Relaxed surfaces of Ni (Fm-3m)

Miller indices refer to the conventional cell with roughly a = 3.5 Å. A slab's termination, or an adsorbate's site, needn't be the most stable one. Unless it was free, the lattice is the bulk crystal's, which may come from another functional.

A (311) slab (Ni14, net moment 10.4 μB), relaxed in r2SCAN:
14
Lattice="2.4595 0 0 -1.2298 4.0787 0 0 0 27.6137" pbc="T T F"
Ni 1.23 4.059 7.115
Ni 0 2.216 7.998
Ni 1.23 0.385 9.105
Ni 1.23 2.592 10.131
Ni 0 0.741 11.189
Ni 0 2.966 12.228
Ni 1.23 1.113 13.289
Ni 1.23 3.336 14.324
Ni 0 1.483 15.385
Ni 0 3.709 16.425
Ni 1.23 1.857 17.482
Ni 1.23 4.064 18.509
Ni 0 2.233 19.616
Ni 1.23 0.391 20.499

A (211) slab (Ni15, net moment 11.5 μB), relaxed in r2SCAN:
15
Lattice="2.4595 0 0 0 6.0246 0 0 0 23.9201" pbc="T T F"
Ni 0 5.983 7.102
Ni 1.23 4.021 7.731
Ni 0 2.024 8.367
Ni 1.23 0.013 9.136
Ni 0 4.006 9.848
Ni 1.23 2.005 10.518
Ni 0 0.004 11.259
Ni 1.23 4.016 11.96
Ni 0 2.004 12.661
Ni 1.23 0.003 13.402
Ni 0 4.027 14.072
Ni 1.23 1.995 14.784
Ni 0 6.009 15.553
Ni 1.23 4.012 16.189
Ni 0 2.05 16.818

A (511) slab (Ni16, net moment 12 μB), relaxed in r2SCAN:
16
Lattice="2.4595 0 0 -1.2298 6.3901 0 0 0 24.021" pbc="T T F"
Ni 0 0.013 7.112
Ni 0 2.359 7.725
Ni 0 4.708 8.273
Ni 1.23 0.714 9.019
Ni 1.23 3.1 9.66
Ni 1.23 5.432 10.328
Ni 0 1.423 11.008
Ni 0 3.786 11.686
Ni 0 6.154 12.335
Ni 1.23 2.127 13.013
Ni 1.23 4.508 13.693
Ni 0 0.45 14.361
Ni 0 2.836 15.002
Ni 0 5.232 15.748
Ni 1.23 1.192 16.296
Ni 1.23 3.537 16.909

A (221) slab (Ni18, net moment 13.8 μB), relaxed in r2SCAN:
18
Lattice="2.4595 0 0 0 7.3786 0 0 0 23.8352" pbc="T T F"
Ni 0 0.035 7.114
Ni 1.23 2.062 7.589
Ni 0 4.089 8.152
Ni 1.23 6.098 8.709
Ni 0 0.798 9.308
Ni 1.23 2.879 9.879
Ni 0 4.93 10.476
Ni 1.23 6.983 11.055
Ni 0 1.653 11.619
Ni 1.23 3.676 12.216
Ni 0 5.725 12.78
Ni 1.23 0.399 13.359
Ni 0 2.45 13.957
Ni 1.23 4.531 14.528
Ni 0 6.61 15.126
Ni 1.23 1.24 15.684
Ni 0 3.267 16.246
Ni 1.23 5.294 16.722
